Relaxed point defects in Al10Si2O19 (Pm)

Each is one defect in a periodic cell, named by the atoms that it adds and removes. Nearby atoms may have rearranged, and its site needn't be the most stable one. Unless it was free, the lattice is the bulk crystal's, which may come from another functional.

N in place of one O atom (Al40NO75Si8, charge -1), loosely relaxed in r2SCAN:
124
Lattice="7.446 -5.7921 -0.0053 7.446 5.7921 -0.0053 -0.2034 0 16.0697" pbc="T T T"
Al 7.441 -2.896 0.024
Al 7.416 0.001 -0.005
Al 14.887 -0.001 0.019
Al 7.417 2.894 -0.005
Al 4.404 0 0.291
Al 11.82 -0.002 0.347
Al 4.404 2.895 0.291
Al 4.374 -2.896 0.352
O 7.351 -1.443 0.946
O 7.353 1.447 0.939
O 7.351 4.338 0.945
O 7.352 -4.344 0.955
O 5.264 -2.898 1.808
O 5.273 -0.002 1.773
O 12.71 0.001 1.803
O 5.272 2.897 1.773
Al 6.241 -4.345 2.576
Al 6.239 -1.443 2.569
Al 6.237 1.447 2.562
Al 6.239 4.338 2.569
O 7.226 -2.895 3.301
O 7.214 0.001 3.319
O 14.673 -0.003 3.295
O 7.214 2.893 3.319
O 12.568 -1.451 4.147
O 5.119 1.447 4.149
O 12.568 1.447 4.148
O 5.122 -1.446 4.152
Al 8.071 -2.896 4.803
Al 0.625 -0.002 4.809
Al 8.053 0.001 4.832
Al 8.053 2.894 4.832
O 9.009 -4.345 5.091
Al 5.101 -2.895 5.113
O 9.003 -1.446 5.1
Al 5.113 0.002 5.118
Al 12.547 -0.003 5.108
O 9 1.447 5.106
Al 5.113 2.893 5.118
O 9.003 4.34 5.1
O 6.681 -2.897 6.014
O 14.127 -0.001 6.009
O 6.675 0.005 6.051
O 6.675 2.889 6.051
O 3.733 -2.898 6.209
O 3.739 -0.002 6.204
O 11.179 0.001 6.204
O 3.739 2.897 6.204
Al 2.622 -1.45 6.664
Al 10.068 -1.447 6.659
Al 2.633 1.447 6.656
Al 10.059 1.447 6.664
O 9.045 -2.901 7.365
O 1.599 0.003 7.37
O 9.026 0 7.381
O 9.026 2.895 7.381
Al 7.328 -2.888 7.663
Al 7.303 0.032 7.73
Al 14.774 -0.008 7.658
Al 7.302 2.863 7.73
O 6.85 -4.344 8.539
O 3.502 -1.45 8.541
O 10.949 -1.448 8.535
O 10.938 1.447 8.535
O 6.835 -1.457 8.559
O 3.527 1.447 8.555
O 6.804 1.447 8.643
O 6.835 4.352 8.558
Si 10.982 -2.894 9.41
Si 3.535 -0.004 9.415
Si 10.982 -0.001 9.398
Si 10.981 2.895 9.398
O 12.479 0.012 10.046
O 5.033 -2.91 10.051
O 5 -0.044 10.121
O 5.001 2.938 10.122
Al 6.272 -4.344 10.278
Al 6.267 -1.452 10.302
Al 6.267 4.346 10.301
O 9.837 -2.899 10.471
O 2.39 0.002 10.476
O 9.901 -0.004 10.52
O 9.899 2.898 10.519
Al 6.144 1.447 10.655
O 7.177 -2.908 10.978
O 7.202 -0.044 10.983
O 14.622 0.011 10.973
O 7.201 2.938 10.984
Al 8.736 -2.899 11.786
Al 1.29 0.001 11.791
Al 8.748 -0.008 11.793
Al 8.747 2.903 11.792
O 8.874 -4.345 12.742
O 8.877 -1.457 12.747
N 5.459 1.449 12.663
O 8.875 1.447 12.738
O 8.878 4.352 12.747
O 5.396 -1.474 12.893
O 12.843 -1.424 12.888
O 12.849 1.447 12.923
Si 5.006 0.052 13.523
Si 5.005 2.844 13.525
Si 4.977 -2.892 13.629
Si 12.422 -0.007 13.624
O 10.839 -2.883 13.836
O 3.395 -0.014 13.843
O 10.821 0.006 13.833
O 10.822 2.888 13.833
Al 2.205 1.447 14.448
Al 9.636 -1.458 14.453
Al 2.19 -1.44 14.458
Al 9.617 1.447 14.454
O 8.604 -2.904 15.016
O 1.158 0.006 15.022
O 8.604 -0.006 15.014
O 8.605 2.901 15.014
O 5.619 0.001 15.102
O 5.619 2.894 15.104
O 5.61 -2.897 15.159
O 13.056 0 15.154
O 10.731 -1.447 16.049
O 3.291 1.447 16.043
O 3.285 -1.45 16.054
O 10.727 1.447 16.052

N in place of one O atom (Al40NO75Si8, charge +1), loosely relaxed in r2SCAN:
124
Lattice="7.446 -5.7921 -0.0053 7.446 5.7921 -0.0053 -0.2034 0 16.0697" pbc="T T T"
Al 7.415 -2.917 0.015
O 3.454 -1.487 0.002
Al 7.414 -0.026 0.024
Al 14.853 -0.023 0.013
Al 7.406 2.866 0.001
Al 4.358 -0.036 0.343
Al 11.788 -0.03 0.342
Al 4.359 2.869 0.344
Al 4.34 -2.933 0.372
O 7.336 -4.363 0.948
O 7.325 4.312 0.939
O 7.343 -1.474 0.961
O 7.335 1.428 0.954
O 5.25 -2.911 1.817
O 5.25 -0.015 1.806
O 12.698 -0.016 1.788
O 5.251 2.879 1.804
Al 6.238 -4.359 2.54
Al 6.235 4.332 2.542
Al 6.232 -1.455 2.557
Al 6.229 1.433 2.558
O 14.693 -0.01 3.248
O 7.221 -2.904 3.306
O 7.211 -0.007 3.321
O 7.209 2.889 3.325
O 12.602 -1.433 4.14
O 12.599 1.427 4.13
O 5.114 -1.446 4.156
O 5.112 1.446 4.163
Al 0.648 0.007 4.733
Al 8.1 -2.878 4.777
Al 8.081 0.01 4.806
Al 8.083 2.895 4.806
O 9.027 -4.351 5.104
Al 5.164 -2.913 5.067
O 9.033 -1.434 5.112
Al 5.128 -0.002 5.109
Al 12.58 0.001 5.101
O 9.031 1.456 5.105
Al 5.177 2.91 5.083
O 9.017 4.366 5.119
O 6.721 -2.9 5.994
O 6.69 0.003 6.042
O 14.205 0.012 5.995
O 6.718 2.894 6.04
O 3.8 -2.924 6.182
O 3.703 0.007 6.194
O 11.233 0.022 6.221
O 3.806 2.954 6.188
Al 2.711 -1.539 6.548
Al 2.723 1.56 6.535
Al 10.111 -1.405 6.66
Al 10.106 1.447 6.655
O 9.088 -2.912 7.351
O 9.056 0.033 7.381
O 9.08 2.923 7.364
Al 7.361 -2.902 7.626
O 1.674 0.025 7.656
Al 7.336 0.02 7.691
Al 14.741 0.013 7.653
Al 7.348 2.88 7.695
O 6.846 -4.332 8.537
O 6.861 -1.467 8.534
O 3.549 -1.4 8.537
O 10.917 -1.404 8.512
O 3.541 1.447 8.533
O 6.908 4.366 8.541
O 6.809 1.438 8.609
O 10.98 1.512 8.557
Si 2.763 0.027 8.932
Si 11.026 -2.866 9.371
Si 3.586 -2.835 9.437
Si 10.948 0.039 9.392
O 5.103 3.027 9.879
O 5.096 -2.836 10.084
O 12.451 0.031 10.056
Al 6.277 -4.39 10.304
Al 6.487 -1.643 10.285
Al 6.281 4.372 10.271
O 2.326 0.004 10.411
O 9.796 0.04 10.45
Al 6.247 1.57 10.412
O 9.942 -2.868 10.486
O 9.935 2.948 10.533
O 7.074 -0.075 10.851
O 7.311 -3.033 10.952
O 14.622 -0.016 10.966
O 7.232 2.955 10.96
O 4.86 1.123 11.516
Al 8.657 -0.021 11.745
Al 8.861 -2.945 11.812
Al 1.286 -0.027 11.803
Al 8.773 2.891 11.805
O 8.821 -1.458 12.706
O 8.819 1.412 12.708
O 8.901 -4.391 12.751
O 8.866 4.333 12.753
O 5.409 -1.535 12.925
O 12.821 -1.453 12.885
N 5.492 1.38 12.861
O 12.833 1.411 12.897
Si 4.95 -2.95 13.645
Si 4.978 -0.078 13.627
Si 12.391 -0.029 13.619
Si 4.956 2.874 13.592
O 10.788 -2.899 13.788
O 10.788 -0.021 13.812
O 10.79 2.842 13.815
O 3.371 -0.073 13.861
Al 9.592 -1.471 14.442
Al 9.586 1.415 14.443
Al 2.16 -1.473 14.477
Al 2.171 1.41 14.474
O 8.573 -2.923 14.997
O 1.13 -0.025 15.026
O 8.568 -0.03 15.002
O 8.571 2.866 14.997
O 13.025 -0.03 15.144
O 5.579 2.853 15.13
O 5.573 -2.947 15.173
O 5.594 -0.056 15.17
O 10.706 -1.48 16.032
O 3.269 1.421 16.043
O 10.692 1.416 16.047

N in place of one O atom (Al40NO75Si8, charge +2, atomic moments summing to 0.8 μB), loosely relaxed in r2SCAN:
124
Lattice="7.446 -5.7921 -0.0053 7.446 5.7921 -0.0053 -0.2034 0 16.0697" pbc="T T T"
Al 7.382 -2.915 0.023
O 3.423 -1.484 0.004
Al 14.809 -0.021 0.025
Al 7.39 2.866 0.031
Al 7.404 -0.025 0.057
Al 4.305 -2.935 0.397
Al 4.296 -0.032 0.415
Al 11.754 -0.026 0.363
Al 4.312 2.87 0.383
O 7.317 -4.36 0.949
O 7.306 4.316 0.945
O 7.323 -1.477 0.967
O 7.319 1.428 0.968
O 5.237 -2.909 1.824
O 5.235 -0.014 1.834
O 12.69 -0.017 1.788
O 5.239 2.875 1.811
Al 6.233 -4.357 2.547
Al 6.23 -1.46 2.572
Al 6.228 1.432 2.576
Al 6.229 4.332 2.55
O 14.693 -0.011 3.242
O 7.229 -2.908 3.295
O 7.222 -0.011 3.307
O 7.218 2.889 3.305
O 12.609 -1.435 4.137
O 12.61 1.423 4.129
O 5.126 -1.448 4.159
O 5.123 1.444 4.165
Al 0.671 0.004 4.714
Al 8.125 -2.883 4.755
Al 8.11 0.005 4.779
Al 8.113 2.891 4.772
O 9.048 -4.356 5.108
Al 5.19 -2.917 5.063
O 9.056 -1.441 5.105
Al 5.14 -0.004 5.11
Al 12.605 -0.002 5.101
O 9.056 1.453 5.092
Al 5.192 2.909 5.08
O 9.043 4.364 5.111
O 6.752 -2.907 5.976
O 6.717 0.004 6.013
O 14.236 0.006 5.983
O 6.748 2.901 6.005
O 3.836 -2.936 6.182
O 3.715 0.002 6.196
O 11.261 0.015 6.226
O 3.834 2.952 6.195
Al 2.75 -1.553 6.531
Al 2.751 1.561 6.534
Al 10.137 1.444 6.64
Al 10.137 -1.411 6.651
O 9.109 -2.921 7.358
O 9.094 0.029 7.375
O 9.108 2.93 7.35
Al 7.379 -2.905 7.604
Al 7.374 0.012 7.644
Al 14.745 0.016 7.645
Al 7.38 2.898 7.643
O 1.676 0.026 7.67
O 6.849 -4.328 8.521
O 6.883 -1.46 8.5
O 10.934 -1.416 8.526
O 3.565 1.437 8.542
O 6.865 1.446 8.55
O 6.916 4.36 8.524
O 3.566 -1.401 8.552
O 10.994 1.51 8.567
Si 2.766 0.021 8.928
Si 11.047 -2.879 9.361
Si 3.604 -2.836 9.435
Si 10.951 0.035 9.389
O 5.135 2.989 9.879
O 5.118 -2.833 10.084
O 12.452 0.022 10.065
Al 6.513 -1.65 10.228
Al 6.291 4.387 10.245
Al 6.287 -4.385 10.278
Al 6.348 1.609 10.286
O 2.36 0.013 10.426
O 9.788 0.031 10.441
O 10.04 -2.889 10.552
O 9.972 2.938 10.555
O 7.053 -0.058 10.816
O 7.347 -3.024 10.91
O 14.634 -0.006 10.946
O 7.252 2.97 10.956
O 5.04 1.103 11.583
Al 8.654 -0.023 11.733
Al 8.873 -2.942 11.806
Al 1.283 -0.024 11.797
Al 8.797 2.897 11.809
O 8.797 -1.456 12.702
O 8.753 1.409 12.708
O 8.896 -4.388 12.752
O 8.848 4.339 12.757
O 12.81 -1.425 12.891
N 5.314 1.365 12.865
O 12.814 1.423 12.899
O 5.373 -1.531 12.957
Si 12.361 0 13.627
Si 4.926 2.967 13.646
Si 4.913 -2.962 13.66
Si 4.911 -0.153 13.731
O 10.772 -2.898 13.785
O 10.755 -0.013 13.801
O 10.751 2.839 13.807
O 3.319 -0.072 13.872
Al 9.548 -1.46 14.448
Al 2.103 -1.476 14.494
Al 2.108 1.41 14.498
Al 9.551 1.416 14.451
O 8.538 -2.915 14.993
O 1.083 -0.026 15.03
O 8.529 -0.026 15
O 8.532 2.862 14.998
O 5.557 2.849 15.147
O 5.534 -2.946 15.184
O 5.558 -0.041 15.218
O 12.985 -0.024 15.151
O 10.679 -1.479 16.024
O 3.231 1.423 16.049
O 10.659 1.417 16.048

N in place of one O atom (Al40NO75Si8, atomic moments summing to 0.7 μB), loosely relaxed in r2SCAN:
124
Lattice="7.446 -5.7921 -0.0053 7.446 5.7921 -0.0053 -0.2034 0 16.0697" pbc="T T T"
Al 7.422 -2.896 0.039
Al 7.439 0 0.048
Al 14.836 0 0.048
Al 7.421 2.896 0.039
Al 4.359 -2.894 0.359
Al 4.368 -0.001 0.377
Al 11.788 0 0.366
Al 4.359 2.895 0.359
O 7.338 -4.339 0.971
O 7.355 -1.449 0.969
O 7.354 1.449 0.968
O 7.337 4.339 0.971
O 5.255 -2.891 1.809
O 5.269 0 1.818
O 12.702 0 1.805
O 5.253 2.891 1.81
Al 6.235 -4.34 2.585
Al 6.242 -1.45 2.587
Al 6.241 1.45 2.588
Al 6.234 4.34 2.585
O 7.225 -2.897 3.31
O 7.229 0 3.308
O 14.667 0 3.299
O 7.225 2.897 3.31
O 12.574 -1.448 4.149
O 12.573 1.448 4.149
O 5.131 -1.447 4.156
O 5.131 1.447 4.157
Al 8.085 -2.896 4.802
Al 0.638 0 4.801
Al 8.087 0 4.802
Al 8.086 2.896 4.802
O 9.024 -4.345 5.093
Al 5.122 -2.896 5.113
O 9.026 -1.448 5.095
Al 5.123 0 5.116
Al 12.566 0 5.108
O 9.025 1.448 5.095
Al 5.122 2.896 5.114
O 9.024 4.345 5.093
O 6.7 -2.896 6.016
O 6.701 0 6.017
O 14.146 0 6.007
O 6.7 2.895 6.016
O 3.759 -2.895 6.211
O 3.756 0 6.21
O 11.204 0 6.207
O 3.759 2.895 6.212
Al 10.092 -1.449 6.647
Al 10.092 1.449 6.647
Al 2.645 -1.448 6.651
Al 2.644 1.448 6.651
O 9.058 -2.896 7.372
O 1.613 0 7.377
O 9.06 0 7.373
O 9.059 2.897 7.372
Al 7.34 -2.895 7.662
Al 7.342 0 7.664
Al 14.786 0 7.653
Al 7.341 2.896 7.663
O 6.845 -4.345 8.541
O 3.511 -1.446 8.542
O 6.848 -1.447 8.546
O 10.955 -1.449 8.536
O 3.511 1.447 8.543
O 6.848 1.448 8.546
O 10.955 1.449 8.535
O 6.845 4.345 8.541
Si 10.976 -2.897 9.392
Si 3.53 0 9.4
Si 10.972 0 9.391
Si 10.976 2.897 9.391
O 5.022 -2.895 10.069
O 5.022 0 10.074
O 12.464 0 10.06
O 5.023 2.895 10.068
Al 6.261 -4.342 10.275
Al 6.267 -1.449 10.283
Al 6.267 1.45 10.283
Al 6.261 4.343 10.275
O 9.874 -2.897 10.497
O 2.425 0.001 10.504
O 9.866 0 10.493
O 9.872 2.897 10.494
O 14.615 0 10.948
O 7.183 -2.9 10.957
O 7.179 0 10.965
O 7.182 2.9 10.958
Al 8.735 -2.895 11.779
Al 1.27 0 11.773
Al 8.735 0 11.783
Al 8.735 2.895 11.778
O 8.851 -4.349 12.731
O 8.848 -1.449 12.74
O 8.85 1.45 12.739
O 8.854 4.349 12.731
O 5.437 -1.464 12.91
O 12.852 -1.443 12.927
O 12.851 1.443 12.925
O 5.436 1.463 12.911
Si 4.97 -2.899 13.636
Si 5.034 -0.001 13.622
Si 12.409 0 13.638
Si 4.968 2.898 13.636
O 10.812 -2.881 13.818
O 10.805 0 13.817
O 10.813 2.88 13.82
N 3.349 0 13.871
Al 2.13 -1.444 14.465
Al 9.606 -1.449 14.45
Al 2.13 1.444 14.464
Al 9.606 1.451 14.45
O 8.576 -2.892 15.015
O 1.082 -0.001 15.027
O 8.586 0.001 15.017
O 8.574 2.893 15.014
O 5.594 -2.891 15.166
O 5.611 -0.001 15.168
O 13.019 0.001 15.171
O 5.593 2.891 15.166
O 10.706 -1.452 16.049
O 10.707 1.451 16.05
O 3.266 -1.439 16.056
O 3.267 1.439 16.056

One O vacancy (Al40O75Si8), loosely relaxed in r2SCAN:
123
Lattice="7.446 -5.7921 -0.0053 7.446 5.7921 -0.0053 -0.2034 0 16.0697" pbc="T T T"
Al 7.387 -2.886 0.041
Al 14.889 0 0.012
Al 7.388 2.886 0.04
Al 4.357 -2.9 0.346
Al 4.371 0 0.343
Al 4.357 2.9 0.346
Al 11.806 0 0.36
O 7.364 -4.348 0.947
O 7.321 -1.431 0.949
O 7.321 1.432 0.95
O 7.364 4.348 0.947
O 5.265 -2.899 1.79
O 5.235 0 1.813
O 12.717 0 1.8
O 5.265 2.899 1.79
Al 6.246 -4.346 2.581
Al 6.234 -1.443 2.579
Al 6.234 1.444 2.579
Al 6.246 4.346 2.581
O 7.23 -2.894 3.296
O 7.219 0 3.307
O 14.683 0 3.294
O 7.23 2.894 3.295
O 12.583 -1.447 4.145
O 12.584 1.447 4.146
O 5.132 -1.45 4.153
O 5.132 1.451 4.153
Al 8.085 -2.895 4.796
Al 0.644 0 4.804
Al 8.08 0 4.803
Al 8.085 2.895 4.795
O 9.026 -4.342 5.091
Al 5.125 -2.897 5.114
O 9.022 -1.447 5.093
Al 5.125 0 5.112
Al 12.57 0 5.108
O 9.022 1.447 5.093
Al 5.125 2.898 5.114
O 9.026 4.342 5.091
O 6.704 -2.897 6.017
O 6.699 0 6.025
O 14.15 0 6.01
O 6.704 2.897 6.017
O 3.76 -2.899 6.208
O 3.76 0 6.207
O 11.204 0.001 6.202
O 3.76 2.9 6.208
Al 10.091 -1.447 6.648
Al 10.091 1.448 6.648
Al 2.649 -1.45 6.651
Al 2.649 1.45 6.651
O 9.064 -2.895 7.373
O 1.621 0 7.375
O 9.061 0 7.374
O 9.064 2.896 7.372
Al 7.346 -2.894 7.667
Al -0.097 0 7.667
Al 7.342 0 7.676
Al 7.346 2.895 7.666
O 3.526 -1.45 8.54
O 10.966 -1.446 8.543
O 10.966 1.446 8.544
O 3.526 1.451 8.54
O 6.864 -4.346 8.554
O 6.858 -1.452 8.562
O 6.859 1.452 8.561
O 6.864 4.346 8.554
Si 10.993 -2.896 9.396
Si 3.547 0 9.394
Si 10.99 0 9.404
Si 10.993 2.896 9.396
O 5.04 -2.9 10.073
O 5.033 0 10.074
O 12.487 0 10.068
O 5.04 2.9 10.073
Al 6.28 -4.345 10.288
Al 6.273 -1.449 10.307
Al 6.274 1.449 10.307
Al 6.28 4.345 10.288
O 9.889 -2.9 10.501
O 2.429 0.001 10.485
O 9.893 0.001 10.516
O 9.889 2.902 10.5
O 7.195 -2.908 10.988
O 7.194 0 10.965
O 14.638 0 10.985
O 7.195 2.908 10.988
Al 8.76 -2.898 11.789
Al 1.314 0 11.782
Al 8.74 0 11.789
Al 8.76 2.898 11.789
O 8.866 -1.45 12.745
O 8.866 1.45 12.746
O 8.93 -4.358 12.753
O 8.929 4.358 12.753
O 5.356 -1.464 12.902
O 12.823 -1.444 12.914
O 12.823 1.444 12.914
O 5.355 1.464 12.902
Si 4.951 -2.89 13.624
Si 4.739 0 13.626
Si 12.404 0 13.632
Si 4.951 2.89 13.625
O 10.803 0 13.845
O 10.792 -2.878 13.85
O 10.792 2.878 13.851
Al 2.128 -1.512 14.494
Al 9.594 -1.432 14.465
Al 9.593 1.432 14.465
Al 2.128 1.513 14.494
O 8.549 -2.875 15.021
O 1.188 0 15.001
O 8.566 0 15.012
O 8.55 2.875 15.021
O 5.544 0 15.142
O 5.582 -2.906 15.157
O 13.053 0 15.153
O 5.582 2.906 15.157
O 3.259 -1.443 16.024
O 3.259 1.443 16.024
O 10.702 -1.444 16.058
Al 7.169 0 16.058
O 10.702 1.444 16.058

One O vacancy (Al40O75Si8, charge -2), loosely relaxed in r2SCAN:
123
Lattice="7.446 -5.7921 -0.0053 7.446 5.7921 -0.0053 -0.2034 0 16.0697" pbc="T T T"
Al 7.437 -2.901 0.018
O 3.457 -1.458 0.031
O 10.905 -1.44 0.023
Al 14.881 0.003 0.012
O 10.896 1.447 0.044
Al 4.419 -0.013 0.236
Al 4.42 2.906 0.233
Al 4.356 -2.897 0.368
Al 11.803 -0.001 0.361
O 7.332 1.447 0.93
O 7.351 -4.344 0.97
O 7.357 -1.455 0.964
O 7.357 4.35 0.964
O 5.254 -2.903 1.827
O 5.256 -0.009 1.763
O 12.7 0.006 1.82
O 5.257 2.904 1.762
Al 6.226 -1.442 2.546
Al 6.21 1.448 2.521
Al 6.226 4.337 2.545
Al 6.236 -4.344 2.568
O 7.21 -2.893 3.322
O 7.195 0.006 3.313
O 14.656 -0.004 3.317
O 7.194 2.89 3.313
O 12.553 -1.448 4.149
O 5.097 1.448 4.143
O 5.107 -1.448 4.154
O 12.563 1.448 4.162
Al 8.06 -2.894 4.815
Al 0.614 -0.001 4.821
Al 8.049 0.002 4.807
Al 8.049 2.895 4.807
O 8.998 -4.344 5.109
Al 5.106 -2.892 5.114
O 8.997 -1.442 5.104
Al 5.102 0.003 5.103
Al 12.552 -0.004 5.109
O 8.993 1.449 5.104
Al 5.102 2.893 5.103
O 8.996 4.339 5.103
O 6.678 -2.891 6.036
O 6.671 0 6.031
O 14.124 -0.004 6.03
O 6.671 2.897 6.032
O 3.732 -2.898 6.207
O 3.734 -0.002 6.205
O 11.178 0.003 6.202
O 3.734 2.899 6.205
Al 2.623 -1.452 6.665
Al 10.069 -1.443 6.66
Al 2.627 1.449 6.666
Al 10.063 1.449 6.661
O 9.039 -2.892 7.372
O 1.592 -0.003 7.378
O 9.029 0 7.374
O 9.029 2.898 7.374
Al 7.321 -2.888 7.692
Al 7.309 -0.006 7.693
Al 14.766 -0.007 7.687
Al 7.309 2.904 7.694
O 3.503 -1.457 8.548
O 10.95 -1.438 8.542
O 3.503 1.448 8.538
O 10.942 1.449 8.547
O 6.844 -4.343 8.556
O 6.832 -1.452 8.579
O 6.828 1.449 8.558
O 6.83 4.35 8.579
Si 10.99 -2.893 9.402
Si 3.544 -0.002 9.408
Si 10.989 0.004 9.421
Si 10.99 2.893 9.421
O 5.038 -0.001 10.045
O 5.038 2.898 10.046
O 5.041 -2.909 10.067
O 12.485 0.015 10.063
Al 6.288 -4.343 10.315
Al 6.266 1.449 10.331
Al 6.252 -1.454 10.39
Al 6.251 4.352 10.392
O 9.877 -2.891 10.489
O 2.432 -0.005 10.496
O 9.895 0.004 10.529
O 9.899 2.892 10.532
O 7.225 0.002 10.924
O 7.228 2.897 10.919
O 7.22 -2.909 10.959
O 14.667 0.016 10.953
Al 8.766 -2.895 11.804
Al 1.319 -0.002 11.809
Al 8.738 0.004 11.811
Al 8.738 2.892 11.811
O 8.909 -4.344 12.74
O 8.875 -1.446 12.748
O 8.873 4.341 12.748
O 5.406 -1.66 12.791
O 12.853 -1.233 12.78
O 8.858 1.448 12.759
O 12.837 1.449 12.91
Si 5.076 0.015 13.391
Si 5.084 2.879 13.387
Si 4.955 -2.935 13.648
Si 12.401 0.039 13.641
O 10.866 -2.844 13.875
O 3.414 -0.057 13.884
O 10.8 0.035 13.891
O 10.8 2.861 13.892
Al 9.646 -1.462 14.474
Al 2.198 -1.436 14.481
Al 2.261 1.447 14.451
Al 9.596 1.447 14.5
O 8.601 -2.913 15.014
O 1.153 0.015 15.02
O 8.592 -0.014 15.032
O 8.592 2.908 15.033
O 5.62 -0.086 15.116
O 5.622 2.98 15.115
O 5.588 -2.926 15.188
O 13.033 0.028 15.181
Al 7.18 -0.013 16.054
O 3.299 1.447 16.054
Al 7.18 2.907 16.055

One O vacancy (Al40O75Si8, charge -1, atomic moments summing to 0.6 μB), loosely relaxed in r2SCAN:
123
Lattice="7.446 -5.7921 -0.0053 7.446 5.7921 -0.0053 -0.2034 0 16.0697" pbc="T T T"
Al 7.44 -2.899 0.023
O 3.474 -1.454 0
O 10.92 -1.443 -0.006
Al 7.409 -0.006 0.009
Al 14.885 0.003 0.017
O 10.911 1.448 0.01
Al 7.409 2.902 0.009
Al 4.402 -0.005 0.286
Al 4.402 2.901 0.285
Al 4.367 -2.897 0.359
Al 11.813 0.001 0.353
O 7.347 1.448 0.947
O 7.355 -4.344 0.965
O 7.357 -1.453 0.961
O 7.357 4.349 0.961
O 5.261 -2.9 1.816
O 5.264 -0.005 1.778
O 12.707 0.004 1.811
O 5.264 2.901 1.778
Al 6.226 1.448 2.549
Al 6.239 -4.344 2.575
Al 6.234 -1.446 2.563
Al 6.234 4.342 2.563
O 7.219 -2.894 3.316
O 7.211 0.003 3.308
O 14.665 -0.002 3.311
O 7.211 2.893 3.308
O 12.561 -1.448 4.146
O 5.109 1.448 4.144
O 5.115 -1.448 4.152
O 12.57 1.448 4.156
Al 8.068 -2.895 4.813
Al 0.622 -0.001 4.818
Al 8.064 0.001 4.803
Al 8.064 2.895 4.803
O 9.006 -4.344 5.105
Al 5.112 -2.894 5.114
O 9.007 -1.446 5.098
Al 5.107 0.002 5.105
Al 12.558 -0.002 5.108
O 9.005 1.448 5.097
Al 5.107 2.894 5.105
O 9.007 4.342 5.098
O 6.684 -2.891 6.032
O 6.68 -0.001 6.023
O 14.13 -0.005 6.027
O 6.68 2.897 6.023
O 3.74 -2.897 6.206
O 3.74 -0.001 6.205
O 11.186 0.001 6.201
O 3.74 2.898 6.205
Al 2.629 -1.45 6.658
Al 10.075 -1.445 6.653
Al 2.631 1.448 6.66
Al 10.073 1.448 6.653
O 9.045 -2.893 7.376
O 1.599 -0.002 7.381
O 9.041 -0.001 7.372
O 9.041 2.897 7.372
Al 7.326 -2.892 7.685
Al 7.322 -0.007 7.675
Al 14.772 -0.004 7.68
Al 7.322 2.903 7.675
O 3.507 -1.452 8.546
O 10.954 -1.443 8.541
O 3.506 1.448 8.539
O 6.838 1.448 8.548
O 10.949 1.448 8.543
O 6.839 -4.344 8.558
O 6.836 -1.447 8.571
O 6.835 4.344 8.571
Si 10.978 -2.895 9.398
Si 3.532 -0.001 9.403
Si 10.977 0.002 9.41
Si 10.977 2.895 9.41
O 5.022 -2.902 10.081
O 5.024 0.005 10.066
O 12.467 0.006 10.077
O 5.024 2.892 10.067
Al 6.27 -4.344 10.308
Al 6.251 -1.451 10.345
Al 6.27 1.448 10.286
Al 6.251 4.347 10.346
O 9.865 -2.894 10.488
O 2.419 -0.002 10.493
O 9.864 0.002 10.503
O 9.866 2.894 10.504
O 7.193 -2.902 10.969
O 7.186 0.007 10.965
O 14.639 0.007 10.963
O 7.187 2.889 10.964
Al 8.747 -2.895 11.794
Al 1.301 -0.001 11.799
Al 8.733 0.003 11.801
Al 8.733 2.893 11.801
O 8.883 -4.344 12.74
O 8.869 -1.447 12.745
O 8.868 4.343 12.745
O 12.851 -1.334 12.849
O 8.855 1.448 12.755
O 5.404 -1.561 12.856
O 12.845 1.448 12.906
Si 5.035 0.029 13.51
Si 5.037 2.867 13.509
Si 4.963 -2.916 13.643
Si 12.409 0.02 13.637
O 10.845 -2.876 13.844
O 3.398 -0.021 13.85
O 10.805 0.022 13.856
O 10.805 2.874 13.856
Al 9.635 -1.452 14.463
Al 2.189 -1.444 14.468
Al 2.218 1.448 14.453
Al 9.606 1.448 14.48
O 8.602 -2.904 15.012
O 1.156 0.007 15.018
O 8.593 -0.007 15.025
O 8.593 2.903 15.025
O 5.619 -0.041 15.133
O 5.619 2.937 15.133
O 5.6 -2.914 15.176
O 13.046 0.018 15.17
O 3.292 1.448 16.049
